Relaxed surfaces of Pt3GeSn5 (I-4m2)

Miller indices refer to the conventional cell with roughly a = 4.5 Å, c = 19.0 Å. A slab's termination, or an adsorbate's site, needn't be the most stable one. Unless it was free, the lattice is the bulk crystal's, which may come from another functional.

A (103) slab (3 Ge, 9 Pt and 15 Sn atoms), relaxed in r2SCAN with the first 9 atoms held:
27
Lattice="4.5354 0 0 -2.2677 11.7647 0 0 0 23.5739" pbc="T T F"
Ge 2.268 3.897 10.842
Sn 0 7.816 10.84
Sn 2.268 11.743 10.844
Pt 0 5.145 11.727
Pt 2.268 1.337 11.807
Pt 2.268 9.124 11.767
Sn 0 2.586 12.692
Sn 2.268 6.449 12.651
Sn 0 10.487 12.734
Sn 0 2.616 7.093
Sn 0 10.44 7.068
Ge 2.268 6.483 7.355
Pt 0 7.763 8.138
Pt 2.268 11.757 8.151
Pt 2.268 3.956 8.256
Sn 2.268 9.114 8.899
Sn 2.268 1.327 8.965
Sn 0 5.191 8.991
Ge 2.268 1.284 14.581
Sn 0 5.171 14.601
Sn 2.268 9.11 14.601
Pt 0 2.497 15.343
Pt 2.268 6.484 15.363
Pt 0 10.51 15.394
Sn 2.268 3.797 16.419
Sn 2.268 11.754 16.41
Sn 0 7.83 16.47

A (101) slab (3 Ge, 9 Pt and 15 Sn atoms), relaxed in r2SCAN with the first 9 atoms held:
27
Lattice="4.5354 0 0 -2.2677 9.8626 0 0 0 26.7686" pbc="T T F"
Sn 0 5.188 11.554
Pt 2.268 6.809 11.937
Sn 0 8.298 12.289
Sn 2.268 1.546 13.023
Pt 0 3.106 13.392
Sn 2.268 4.733 13.776
Ge 2.268 7.777 14.496
Pt 0 9.266 14.847
Sn 0 0.959 15.215
Sn 0.003 6.284 7.192
Sn 0.007 9.395 7.845
Pt 2.273 7.868 7.912
Sn 2.269 2.559 8.393
Pt 0.003 4.101 9.029
Sn 2.272 5.658 9.362
Ge 2.271 8.866 10.167
Pt 2.268 0.461 10.5
Sn 0 2.014 10.742
Sn 0 4.106 16.033
Pt 2.266 5.747 16.276
Sn -0.003 7.201 16.592
Sn 2.266 0.541 17.49
Pt -0.001 2.055 17.761
Sn 2.267 3.729 18.389
Ge 2.266 6.838 18.802
Pt 0 8.181 18.994
Sn 2.268 9.729 19.65

A (102) slab (5 Ge, 15 Pt and 25 Sn atoms), relaxed in r2SCAN with the first 18 atoms held:
45
Lattice="4.5354 0 0 0 21.2318 0 0 0 25.2455" pbc="T T F"
Pt 2.268 7.295 10.587
Pt 0 3.37 11.241
Sn 0 8.678 11.241
Ge 0 19.294 11.241
Sn 2.268 15.436 11.926
Pt 2.268 20.678 11.894
Sn 2.268 4.881 11.955
Sn 0 0.891 12.577
Sn 0 11.568 12.606
Pt 0 16.942 12.637
Ge 2.268 7.709 13.291
Pt 2.268 13.017 13.291
Sn 2.268 18.325 13.291
Pt 0 9.093 13.945
Sn 0 3.851 13.976
Sn 0 14.528 14.005
Sn 2.268 10.538 14.627
Sn 2.268 21.215 14.656
Ge 0 21.187 7.488
Sn 2.268 17.3 7.742
Pt 2.268 1.154 8.022
Sn 0 2.836 8.31
Sn 0 13.476 8.44
Pt 0 18.803 8.655
Pt 2.268 14.931 9.273
Sn 2.268 20.074 9.267
Ge 2.268 9.625 9.354
Sn 0 5.81 9.692
Pt 0 11.039 9.94
Sn 0 16.384 9.851
Sn 2.268 1.963 10.532
Sn 2.268 12.471 10.48
Pt 2.268 5.405 14.59
Pt 0 1.409 15.232
Ge 0 17.415 15.366
Sn 0 6.778 15.468
Pt 2.268 18.746 15.911
Sn 2.268 13.619 16.047
Sn 2.268 2.932 16.069
Pt 0 15.114 16.616
Sn 0 20.196 16.712
Sn 0 9.595 16.861
Pt 2.268 11.202 17.161
Sn 2.268 16.486 17.427
Sn 0 12.59 18.041

A (105) slab (4 Ge, 12 Pt and 20 Sn atoms), relaxed in r2SCAN with the first 14 atoms held:
36
Lattice="4.5354 0 0 -2.2677 14.8555 0 0 0 25.4584" pbc="T T F"
Sn 2.268 5.911 10.613
Sn 2.268 0.334 11.044
Pt 0 12.383 11.238
Sn 0 9.663 11.536
Sn 0 4.137 12.027
Pt 0 1.37 12.268
Sn 2.268 13.415 12.458
Ge 2.268 7.932 13.001
Pt 2.268 5.213 13.298
Sn 2.268 2.45 13.544
Sn 0 11.728 13.975
Pt 0 8.921 14.169
Sn 0 6.202 14.466
Sn 0 0.675 14.957
Ge 2.269 14.825 7.41
Sn 2.263 9.472 7.723
Pt 2.269 12.174 7.873
Sn 2.267 3.914 8.051
Pt 2.27 1.057 8.455
Sn 0.002 13.168 8.576
Sn -0.005 7.668 8.877
Pt 0 4.921 9.413
Sn 0.002 2.162 9.504
Ge 2.265 11.318 10.185
Pt 2.268 8.665 10.466
Pt 2.268 12.762 15.137
Sn 2.269 9.981 15.302
Ge 2.265 4.395 15.965
Pt 2.267 1.731 16.145
Sn 0.004 13.776 16.682
Pt -0.002 5.342 16.975
Sn -0.002 8.174 16.974
Sn -0.001 2.664 17.445
Pt 2.265 9.169 17.779
Sn 2.271 11.898 17.861
Sn 2.266 6.363 18.313
